Relaxed crystal structures

Hg3TaSe2F6 (P-3m1), relaxed in r2SCAN+rVV10:
{"group": "P-3m1", "cell": {"a": 8.121, "c": 4.464}, "sites": [["Hg", "3e", 0.5, 0, 0], ["Ta", "1b", 0, 0, 0.5], ["Se", "2d", "1/3", "2/3", 0.2321], ["F", "6i", 0.1117, 0.8883, 0.2588]]}

HgTaS2 (P-6m2), relaxed in r2SCAN+rVV10:
{"group": "P-6m2", "cell": {"a": 3.304, "c": 9.052}, "sites": [["Ta", "1a", 0, 0, 0], ["S", "2h", "1/3", "2/3", 0.1721], ["Hg", "1b", 0, 0, 0.5]]}

Ta8HgSe (P4mm), relaxed in r2SCAN+rVV10:
{"group": "P4mm", "cell": {"a": 3.315, "c": 17.007}, "sites": [["Se", "1a", 0, 0, 0], ["Ta", "1b", 0.5, 0.5, 0.0719], ["Ta", "1a", 0, 0, 0.1696], ["Ta", "1b", 0.5, 0.5, 0.2634], ["Ta", "1a", 0, 0, 0.3606], ["Ta", "1b", 0.5, 0.5, 0.4555], ["Ta", "1a", 0, 0, 0.554], ["Ta", "1b", 0.5, 0.5, 0.6491], ["Ta", "1a", 0, 0, 0.7378], ["Hg", "1b", 0.5, 0.5, 0.8459]]}

Ta7HgS2 (P4/mmm), relaxed in r2SCAN+rVV10:
{"group": "P4/mmm", "cell": {"a": 3.29, "c": 17.159}, "sites": [["Hg", "1a", 0, 0, 0], ["S", "2h", 0.5, 0.5, 0.1511], ["Ta", "2g", 0, 0, 0.21], ["Ta", "2h", 0.5, 0.5, 0.3093], ["Ta", "2g", 0, 0, 0.4015], ["Ta", "1d", 0.5, 0.5, 0.5]]}

Ta5Hg (P4/mmm), no spin, relaxed in r2SCAN+rVV10:
{"group": "P4/mmm", "cell": {"a": 3.375, "c": 9.56}, "sites": [["Hg", "1a", 0, 0, 0], ["Ta", "2h", 0.5, 0.5, 0.175], ["Ta", "2g", 0, 0, 0.3316], ["Ta", "1d", 0.5, 0.5, 0.5]]}

Ta8HgSe (P4/nmm), no spin, relaxed in r2SCAN+rVV10:
{"group": "P4/nmm", "origin": 2, "cell": {"a": 3.354, "c": 32.651}, "sites": [["Se", "2c", 0.25, 0.25, 0.0428], ["Ta", "2c", 0.25, 0.25, 0.9195], ["Ta", "2c", 0.25, 0.25, 0.1301], ["Ta", "2c", 0.25, 0.25, 0.8206], ["Ta", "2c", 0.25, 0.25, 0.2291], ["Ta", "2c", 0.25, 0.25, 0.7247], ["Hg", "2c", 0.25, 0.25, 0.3273], ["Ta", "2c", 0.25, 0.25, 0.6206], ["Ta", "2c", 0.25, 0.25, 0.4258], ["Ta", "2c", 0.25, 0.25, 0.5258]]}

Ta8HgSe (P4/nmm), relaxed in r2SCAN+rVV10:
{"group": "P4/nmm", "origin": 2, "cell": {"a": 3.354, "c": 32.651}, "sites": [["Se", "2c", 0.25, 0.25, 0.0428], ["Ta", "2c", 0.25, 0.25, 0.9195], ["Ta", "2c", 0.25, 0.25, 0.1301], ["Ta", "2c", 0.25, 0.25, 0.8206], ["Ta", "2c", 0.25, 0.25, 0.2291], ["Ta", "2c", 0.25, 0.25, 0.7247], ["Hg", "2c", 0.25, 0.25, 0.3273], ["Ta", "2c", 0.25, 0.25, 0.6206], ["Ta", "2c", 0.25, 0.25, 0.4258], ["Ta", "2c", 0.25, 0.25, 0.5258]]}
